Relaxed structures from a DFT study of CH3N(CH2)CH2CH2N(CH3)CH3 adsorbed on Co/Si-terminated CoSi(100)

They can include metastable forms and reference structures, such as a clean host or a free molecule. Learned potentials proposed many of the starting structures, and made any amorphous part.

A slab (C6Co48H15N2Si48), relaxed in rev-vdW-DF2 with the first 48 atoms held:
119
Lattice="12.4992 0 0 -3.1248 9.3744 0 0 0 25" pbc="T T F"
Co 0 2.219 6
Co 6.25 2.219 6
Co 3.125 5.344 6
Co 9.374 5.344 6
Co 0 8.469 6
Co 6.25 8.469 6
Si 0.983 0 6.055
Si 7.232 0 6.055
Si 4.107 3.125 6.055
Si 10.357 3.125 6.055
Si 0.983 6.25 6.055
Si 7.232 6.25 6.055
Si 4.687 0.58 6.874
Si 10.937 0.58 6.874
Co 2.468 1.562 6.929
Co 8.718 1.562 6.929
Si 1.562 3.704 6.874
Si 7.812 3.704 6.874
Co -0.657 4.687 6.929
Co 5.593 4.687 6.929
Si -1.562 6.829 6.874
Si 4.687 6.829 6.874
Co 2.468 7.812 6.929
Co 8.718 7.812 6.929
Co 4.687 2.468 8.21
Co 10.937 2.468 8.21
Co 1.562 5.593 8.21
Co 7.812 5.593 8.21
Co -1.562 8.718 8.21
Co 4.687 8.718 8.21
Si 0.58 1.562 8.264
Si 6.829 1.562 8.264
Si 3.704 4.687 8.264
Si 9.954 4.687 8.264
Si 0.58 7.812 8.264
Si 6.829 7.812 8.264
Co 5.344 0 9.139
Co 11.594 0 9.139
Si 3.125 0.983 9.084
Si 9.374 0.983 9.084
Co 2.219 3.125 9.139
Co 8.469 3.125 9.139
Si 0 4.107 9.084
Si 6.25 4.107 9.084
Co -0.906 6.25 9.139
Co 5.344 6.25 9.139
Si 3.125 7.232 9.084
Si 9.374 7.232 9.084
Co 0.004 2.231 10.425
Co 6.262 2.209 10.432
Co 9.389 5.344 10.428
Co 3.151 5.351 10.423
Co 0.013 8.46 10.42
Co 6.264 8.466 10.426
Si 7.235 0.002 10.492
Si 4.115 3.119 10.489
Si 10.354 3.133 10.5
Si 0.989 6.248 10.475
Si 7.239 6.247 10.502
Si -2.149 9.366 10.477
Si 4.709 0.556 11.332
Si 10.934 0.584 11.293
Co 2.471 1.54 11.273
Co 8.723 1.538 11.318
Si 1.578 3.697 11.293
Si 7.816 3.69 11.311
Co -0.642 4.684 11.343
Co 5.618 4.653 11.312
Si -1.559 6.8 11.339
Si 4.718 6.822 11.293
Co 2.483 7.805 11.322
Co 8.725 7.784 11.33
Co 4.723 2.46 12.615
Co 10.972 2.508 12.619
Co 1.628 5.603 12.583
Co 7.876 5.615 12.623
Co -1.549 8.718 12.576
Co 4.728 8.736 12.617
Si 0.568 7.75 12.741
Si 0.612 1.558 12.843
Si 6.817 1.484 12.888
Si 3.759 4.651 12.855
Si 9.98 4.686 12.85
Si 6.869 7.801 12.876
Si 3.15 0.94 13.382
Co 2.226 3.074 13.395
Co 8.44 3.065 13.42
Co 5.359 6.19 13.398
Si 3.246 7.134 13.405
Co 8.452 9.369 13.371
Si 9.462 0.951 13.465
Si 0.129 4.044 13.468
Si 6.346 4.06 13.47
Co -0.838 6.128 13.536
Si 9.449 7.248 13.607
Co 2.124 9.195 13.6
H -0.749 8.636 15.226
N -1.184 6.617 15.531
H 1.389 6.896 15.502
C 9.825 6.88 15.484
H 9.301 5.949 15.748
N 1.848 8.937 15.757
H 6.989 0.174 15.998
H 3.41 0.992 16.046
H 3.628 7.786 15.978
C -0.493 7.87 15.971
C 1.03 7.728 16.128
H 5.059 1.634 16.155
H -1.454 4.632 16.198
H 9.541 7.661 16.213
C 3.205 8.736 16.33
C 4.423 0.775 16.409
H 0.172 5.29 16.495
C -0.9 5.53 16.499
H -0.945 8.177 16.936
H 1.264 7.487 17.184
H 3.152 8.724 17.436
H 4.398 0.642 17.508
H -1.21 5.833 17.517

A slab (C6Co48H15N2Si48), relaxed in rev-vdW-DF2 with the first 48 atoms held:
119
Lattice="12.4992 0 0 -3.1248 9.3744 0 0 0 25" pbc="T T F"
Co 0 2.219 6
Co 6.25 2.219 6
Co 3.125 5.344 6
Co 9.374 5.344 6
Co 0 8.469 6
Co 6.25 8.469 6
Si 0.983 0 6.055
Si 7.232 0 6.055
Si 4.107 3.125 6.055
Si 10.357 3.125 6.055
Si 0.983 6.25 6.055
Si 7.232 6.25 6.055
Si 4.687 0.58 6.874
Si 10.937 0.58 6.874
Co 2.468 1.562 6.929
Co 8.718 1.562 6.929
Si 1.562 3.704 6.874
Si 7.812 3.704 6.874
Co -0.657 4.687 6.929
Co 5.593 4.687 6.929
Si -1.562 6.829 6.874
Si 4.687 6.829 6.874
Co 2.468 7.812 6.929
Co 8.718 7.812 6.929
Co 4.687 2.468 8.21
Co 10.937 2.468 8.21
Co 1.562 5.593 8.21
Co 7.812 5.593 8.21
Co -1.562 8.718 8.21
Co 4.687 8.718 8.21
Si 0.58 1.562 8.264
Si 6.829 1.562 8.264
Si 3.704 4.687 8.264
Si 9.954 4.687 8.264
Si 0.58 7.812 8.264
Si 6.829 7.812 8.264
Co 5.344 0 9.139
Co 11.594 0 9.139
Si 3.125 0.983 9.084
Si 9.374 0.983 9.084
Co 2.219 3.125 9.139
Co 8.469 3.125 9.139
Si 0 4.107 9.084
Si 6.25 4.107 9.084
Co -0.906 6.25 9.139
Co 5.344 6.25 9.139
Si 3.125 7.232 9.084
Si 9.374 7.232 9.084
Co 0.015 2.217 10.425
Co 6.264 2.21 10.425
Co 9.386 5.331 10.427
Co 3.137 5.357 10.433
Co 0.011 8.463 10.431
Co 6.269 8.474 10.42
Si 7.237 0.005 10.487
Si 4.105 3.124 10.482
Si 10.362 3.127 10.489
Si 7.237 6.244 10.485
Si 0.983 6.258 10.507
Si -2.142 9.369 10.491
Si 4.687 0.576 11.309
Si 10.963 0.568 11.29
Co 2.479 1.544 11.299
Co 8.735 1.556 11.329
Si 1.563 3.707 11.308
Si 7.835 3.678 11.331
Co -0.638 4.659 11.317
Co 5.6 4.659 11.289
Si -1.561 6.805 11.306
Si 4.71 6.827 11.284
Co 8.736 7.775 11.31
Co 2.459 7.846 11.364
Co 4.721 2.45 12.602
Co 10.988 2.485 12.606
Co 1.606 5.635 12.634
Co 7.843 5.586 12.599
Co -1.52 8.73 12.606
Co 4.738 8.727 12.595
Si 6.843 1.512 12.784
Si 3.739 4.656 12.842
Si 0.61 1.555 12.851
Si 9.957 4.624 12.853
Si 0.596 7.805 12.851
Si 6.873 7.777 12.862
Si 9.502 0.894 13.415
Si 3.153 0.961 13.45
Co 2.208 3.085 13.417
Si 6.292 4.064 13.405
Co -0.933 6.188 13.414
Co 5.337 6.197 13.392
Si 3.244 7.16 13.424
Co 8.481 9.313 13.389
Si 0.093 4.079 13.489
Si 9.465 7.179 13.474
Co 8.438 2.969 13.582
Co 2.222 9.336 13.698
H 7.686 0.538 15.39
C 2.375 8.448 15.484
N 5.618 0.487 15.672
H 6.287 2.957 15.74
N 8.375 3.029 15.736
H 7.552 4.993 15.746
H 9.331 4.919 15.79
H 3.253 7.891 15.837
H 1.436 8.021 15.852
H 10.463 2.819 15.985
C 6.967 0.927 16.127
H 9.564 1.3 16.146
H 3.582 0.598 16.196
H 4.41 2.165 16.171
C 8.41 4.451 16.164
C 7.105 2.448 16.271
C 4.523 1.107 16.44
C 9.541 2.372 16.378
H 7.167 0.434 17.098
H 7.029 2.727 17.341
H 8.389 4.512 17.27
H 4.724 1.008 17.522
H 9.498 2.51 17.476

A slab (C6Co48H15N2Si48), relaxed in rev-vdW-DF2 with the first 48 atoms held:
119
Lattice="12.4992 0 0 -3.1248 9.3744 0 0 0 25" pbc="T T F"
Co 0 2.219 6
Co 6.25 2.219 6
Co 3.125 5.344 6
Co 9.374 5.344 6
Co 0 8.469 6
Co 6.25 8.469 6
Si 0.983 0 6.055
Si 7.232 0 6.055
Si 4.107 3.125 6.055
Si 10.357 3.125 6.055
Si 0.983 6.25 6.055
Si 7.232 6.25 6.055
Si 4.687 0.58 6.874
Si 10.937 0.58 6.874
Co 2.468 1.562 6.929
Co 8.718 1.562 6.929
Si 1.562 3.704 6.874
Si 7.812 3.704 6.874
Co -0.657 4.687 6.929
Co 5.593 4.687 6.929
Si -1.562 6.829 6.874
Si 4.687 6.829 6.874
Co 2.468 7.812 6.929
Co 8.718 7.812 6.929
Co 4.687 2.468 8.21
Co 10.937 2.468 8.21
Co 1.562 5.593 8.21
Co 7.812 5.593 8.21
Co -1.562 8.718 8.21
Co 4.687 8.718 8.21
Si 0.58 1.562 8.264
Si 6.829 1.562 8.264
Si 3.704 4.687 8.264
Si 9.954 4.687 8.264
Si 0.58 7.812 8.264
Si 6.829 7.812 8.264
Co 5.344 0 9.139
Co 11.594 0 9.139
Si 3.125 0.983 9.084
Si 9.374 0.983 9.084
Co 2.219 3.125 9.139
Co 8.469 3.125 9.139
Si 0 4.107 9.084
Si 6.25 4.107 9.084
Co -0.906 6.25 9.139
Co 5.344 6.25 9.139
Si 3.125 7.232 9.084
Si 9.374 7.232 9.084
Co 0.014 2.219 10.425
Co 6.261 2.212 10.425
Co 9.392 5.332 10.43
Co 3.135 5.364 10.433
Co 0.013 8.462 10.43
Co 6.272 8.472 10.418
Si 4.102 3.128 10.473
Si 10.363 3.127 10.491
Si 7.24 6.241 10.486
Si 0.985 6.26 10.508
Si -2.137 9.369 10.493
Si 4.107 9.363 10.485
Si 4.689 0.575 11.317
Si 10.968 0.568 11.284
Co 2.474 1.55 11.3
Co 8.734 1.55 11.318
Si 1.564 3.706 11.306
Si 7.845 3.676 11.329
Co -0.645 4.661 11.323
Co 5.604 4.661 11.278
Si -1.557 6.809 11.311
Si 4.705 6.816 11.297
Co 8.741 7.772 11.309
Co 2.483 7.8 11.397
Co 4.71 2.534 12.587
Co 10.982 2.479 12.614
Co 1.603 5.61 12.621
Co 7.866 5.575 12.603
Co -1.514 8.74 12.615
Co 4.726 8.704 12.585
Si 6.817 1.515 12.736
Si 0.598 7.794 12.829
Si 6.88 7.778 12.848
Si 0.616 1.556 12.861
Si 9.956 4.597 12.887
Si 3.721 4.716 12.864
Si 9.499 0.866 13.388
Si 3.197 0.984 13.44
Co 2.208 3.092 13.42
Si 6.303 4.062 13.391
Co -0.932 6.188 13.424
Co 5.393 6.187 13.378
Co 8.486 9.311 13.384
Co 5.307 0.008 13.492
Si 0.089 4.075 13.482
Si 9.472 7.178 13.472
Co 8.408 2.912 13.604
Si 3.282 7.174 13.619
H 7.769 0.082 15.241
H 6.08 2.263 15.502
C 2.806 7.59 15.467
N 2.609 9.084 15.536
H 1.846 7.104 15.693
N 8.132 2.675 15.752
H 7.027 4.488 15.926
C 7.005 0.358 15.983
H 8.796 4.673 15.988
H 9.514 1.078 16.093
C 6.904 1.886 16.129
H 10.207 2.71 16.152
H 3.549 7.257 16.219
H 0.609 8.883 16.174
C 7.956 4.042 16.306
C 9.329 2.108 16.423
C 4.646 0.035 16.484
H 4.44 1.114 16.47
H 4.169 9.277 16.953
H 6.668 2.135 17.182
H 7.915 4.002 17.412
H 9.194 2.123 17.522
H 1.795 9.097 17.511

A slab (C6Co48H15N2Si48), relaxed in rev-vdW-DF2 with the first 48 atoms held:
119
Lattice="12.4992 0 0 -3.1248 9.3744 0 0 0 25" pbc="T T F"
Co 0 2.219 6
Co 6.25 2.219 6
Co 3.125 5.344 6
Co 9.374 5.344 6
Co 0 8.469 6
Co 6.25 8.469 6
Si 0.983 0 6.055
Si 7.232 0 6.055
Si 4.107 3.125 6.055
Si 10.357 3.125 6.055
Si 0.983 6.25 6.055
Si 7.232 6.25 6.055
Si 4.687 0.58 6.874
Si 10.937 0.58 6.874
Co 2.468 1.562 6.929
Co 8.718 1.562 6.929
Si 1.562 3.704 6.874
Si 7.812 3.704 6.874
Co -0.657 4.687 6.929
Co 5.593 4.687 6.929
Si -1.562 6.829 6.874
Si 4.687 6.829 6.874
Co 2.468 7.812 6.929
Co 8.718 7.812 6.929
Co 4.687 2.468 8.21
Co 10.937 2.468 8.21
Co 1.562 5.593 8.21
Co 7.812 5.593 8.21
Co -1.562 8.718 8.21
Co 4.687 8.718 8.21
Si 0.58 1.562 8.264
Si 6.829 1.562 8.264
Si 3.704 4.687 8.264
Si 9.954 4.687 8.264
Si 0.58 7.812 8.264
Si 6.829 7.812 8.264
Co 5.344 0 9.139
Co 11.594 0 9.139
Si 3.125 0.983 9.084
Si 9.374 0.983 9.084
Co 2.219 3.125 9.139
Co 8.469 3.125 9.139
Si 0 4.107 9.084
Si 6.25 4.107 9.084
Co -0.906 6.25 9.139
Co 5.344 6.25 9.139
Si 3.125 7.232 9.084
Si 9.374 7.232 9.084
Co 0.008 2.213 10.427
Co 6.257 2.225 10.434
Co 3.146 5.349 10.431
Co 9.389 5.339 10.42
Co 0.014 8.467 10.426
Co 6.266 8.455 10.423
Si 7.236 0.008 10.474
Si 4.111 3.134 10.497
Si 10.356 3.124 10.494
Si 0.983 6.248 10.489
Si 7.242 6.248 10.486
Si -2.143 9.37 10.494
Si 4.701 0.574 11.33
Si 10.937 0.565 11.3
Co 2.479 1.544 11.294
Co 8.728 1.534 11.301
Si 1.563 3.693 11.302
Si 7.825 3.695 11.3
Co -0.64 4.659 11.312
Si -1.555 6.816 11.302
Si 4.726 6.822 11.306
Co 2.459 7.829 11.315
Co 8.749 7.784 11.311
Co 5.595 4.694 11.359
Co 4.719 2.459 12.629
Co 10.97 2.484 12.609
Co 1.606 5.601 12.606
Co 7.858 5.607 12.597
Co -1.495 8.747 12.626
Co 4.709 8.729 12.581
Si 6.84 1.518 12.827
Si 0.588 1.551 12.841
Si 0.619 7.788 12.824
Si 6.836 7.773 12.804
Si 3.743 4.637 12.857
Si 9.983 4.668 12.866
Si 3.207 7.123 13.343
Si 3.164 0.969 13.425
Co 2.197 3.078 13.424
Co 8.449 3.064 13.403
Co -0.91 6.202 13.403
Co 8.443 9.31 13.405
Si 9.458 0.94 13.46
Si 6.351 4.046 13.464
Si 0.083 4.069 13.485
Si 9.48 7.193 13.47
Co 5.325 6.178 13.589
Co 2.255 9.222 13.703
H 5.27 8.562 15.423
C 1.393 9.115 15.481
N 5.433 6.491 15.714
H 7.379 7.339 15.677
H 0.923 8.158 15.734
N 2.801 9.167 15.68
H 7.344 5.562 15.78
H 2.873 7.087 15.776
H 3.982 0.602 15.899
H 5.904 1.88 15.881
H 7.511 1.148 16.056
H 3.729 5.248 16.072
C 6.861 6.482 16.13
H 5.302 4.457 16.237
C 4.898 7.825 16.151
C 6.446 1.022 16.297
C 3.374 7.93 16.273
C 4.754 5.386 16.436
H 5.351 8.06 17.134
H 6.932 6.554 17.232
H 3.072 7.905 17.337
H 6.31 0.982 17.395
H 4.749 5.579 17.527

A slab (C6Co48H15N2Si48), relaxed in rev-vdW-DF2 with the first 48 atoms held:
119
Lattice="12.4992 0 0 -3.1248 9.3744 0 0 0 25" pbc="T T F"
Co 0 2.219 6
Co 6.25 2.219 6
Co 3.125 5.344 6
Co 9.374 5.344 6
Co 0 8.469 6
Co 6.25 8.469 6
Si 0.983 0 6.055
Si 7.232 0 6.055
Si 4.107 3.125 6.055
Si 10.357 3.125 6.055
Si 0.983 6.25 6.055
Si 7.232 6.25 6.055
Si 4.687 0.58 6.874
Si 10.937 0.58 6.874
Co 2.468 1.562 6.929
Co 8.718 1.562 6.929
Si 1.562 3.704 6.874
Si 7.812 3.704 6.874
Co -0.657 4.687 6.929
Co 5.593 4.687 6.929
Si -1.562 6.829 6.874
Si 4.687 6.829 6.874
Co 2.468 7.812 6.929
Co 8.718 7.812 6.929
Co 4.687 2.468 8.21
Co 10.937 2.468 8.21
Co 1.562 5.593 8.21
Co 7.812 5.593 8.21
Co -1.562 8.718 8.21
Co 4.687 8.718 8.21
Si 0.58 1.562 8.264
Si 6.829 1.562 8.264
Si 3.704 4.687 8.264
Si 9.954 4.687 8.264
Si 0.58 7.812 8.264
Si 6.829 7.812 8.264
Co 5.344 0 9.139
Co 11.594 0 9.139
Si 3.125 0.983 9.084
Si 9.374 0.983 9.084
Co 2.219 3.125 9.139
Co 8.469 3.125 9.139
Si 0 4.107 9.084
Si 6.25 4.107 9.084
Co -0.906 6.25 9.139
Co 5.344 6.25 9.139
Si 3.125 7.232 9.084
Si 9.374 7.232 9.084
Co 0.011 2.227 10.43
Co 6.263 2.213 10.427
Co 3.141 5.35 10.421
Co 9.388 5.343 10.429
Co 0.016 8.463 10.426
Co 6.263 8.466 10.427
Si 4.109 3.116 10.491
Si 10.355 3.13 10.498
Si 7.232 6.244 10.495
Si 0.989 6.255 10.483
Si -2.139 9.371 10.486
Si 4.108 9.372 10.491
Si 4.708 0.552 11.318
Si 10.94 0.574 11.306
Co 2.478 1.525 11.306
Co 8.733 1.534 11.315
Si 1.581 3.703 11.277
Si 7.817 3.689 11.307
Co -0.657 4.699 11.332
Co 5.609 4.653 11.312
Si -1.543 6.818 11.335
Si 4.698 6.814 11.308
Co 2.487 7.796 11.326
Co 8.735 7.793 11.297
Co 4.704 2.451 12.598
Co 10.971 2.488 12.617
Co 1.617 5.614 12.597
Co 7.86 5.608 12.618
Co -1.509 8.739 12.611
Co 4.733 8.731 12.607
Si 0.61 1.539 12.847
Si 6.836 1.513 12.84
Si 0.598 7.77 12.806
Si 6.861 7.802 12.845
Si 3.749 4.668 12.87
Si 9.981 4.663 12.867
Co 2.219 3.083 13.352
Co 8.445 3.064 13.415
Si 0.109 4.037 13.395
Co 5.353 6.19 13.406
Si 9.438 7.208 13.421
Co 8.461 9.328 13.421
Si 3.206 0.918 13.524
Si 9.462 0.941 13.484
Si 6.329 4.046 13.476
Si 3.238 7.174 13.491
Co 2.228 9.246 13.524
Co -0.911 6.149 13.596
H -1.433 8.754 15.277
C 4.882 0.377 15.394
N 3.378 0.62 15.493
H 1.009 7.44 15.507
H 5.363 1.342 15.609
H 3.572 2.694 15.832
N -0.73 6.316 15.771
H 0.984 5.067 15.887
C -0.594 8.846 15.987
H -0.585 4.224 16.09
H 9.87 7.235 16.109
C 0.112 7.497 16.138
H 1.965 2.01 16.234
H 9.889 5.461 16.206
H 2.065 9.034 16.17
C 3.051 1.834 16.277
C -0.02 5.136 16.327
C -2.046 6.371 16.451
H -1.01 9.15 16.959
H 0.436 7.37 17.191
H 3.374 1.703 17.324
H 0.067 5.233 17.428
H -1.909 6.433 17.549
